Relaxed crystal structures

BaTa2O6 (P-31m), relaxed in r2SCAN+rVV10:
{"group": "P-31m", "cell": {"a": 5.342, "c": 5.617}, "sites": [["Ba", "1a", 0, 0, 0], ["Ta", "2d", "1/3", "2/3", 0.5], ["O", "6k", 0.3957, 0, 0.3006]]}

BaMg2Cl6 (P-31m), relaxed in r2SCAN+rVV10:
{"group": "P-31m", "cell": {"a": 6.508, "c": 6.582}, "sites": [["Ba", "1a", 0, 0, 0], ["Mg", "2d", "1/3", "2/3", 0.5], ["Cl", "6k", 0.3734, 0, 0.2832]]}

BaCa2Br6 (P-31m), relaxed in r2SCAN+rVV10:
{"group": "P-31m", "cell": {"a": 7.403, "c": 6.822}, "sites": [["Ba", "1a", 0, 0, 0], ["Ca", "2d", "1/3", "2/3", 0.5], ["Br", "6k", 0.3618, 0, 0.2601]]}

BaPb2Cl6 (P-31m), relaxed in r2SCAN+rVV10:
{"group": "P-31m", "cell": {"a": 7.39, "c": 6.478}, "sites": [["Ba", "1a", 0, 0, 0], ["Pb", "2d", "1/3", "2/3", 0.5], ["Cl", "6k", 0.3505, 0, 0.2532]]}

BaPb2Br6 (P-31m), relaxed in r2SCAN+rVV10:
{"group": "P-31m", "cell": {"a": 7.66, "c": 6.871}, "sites": [["Ba", "1a", 0, 0, 0], ["Pb", "2d", "1/3", "2/3", 0.5], ["Br", "6k", 0.3551, 0, 0.2483]]}
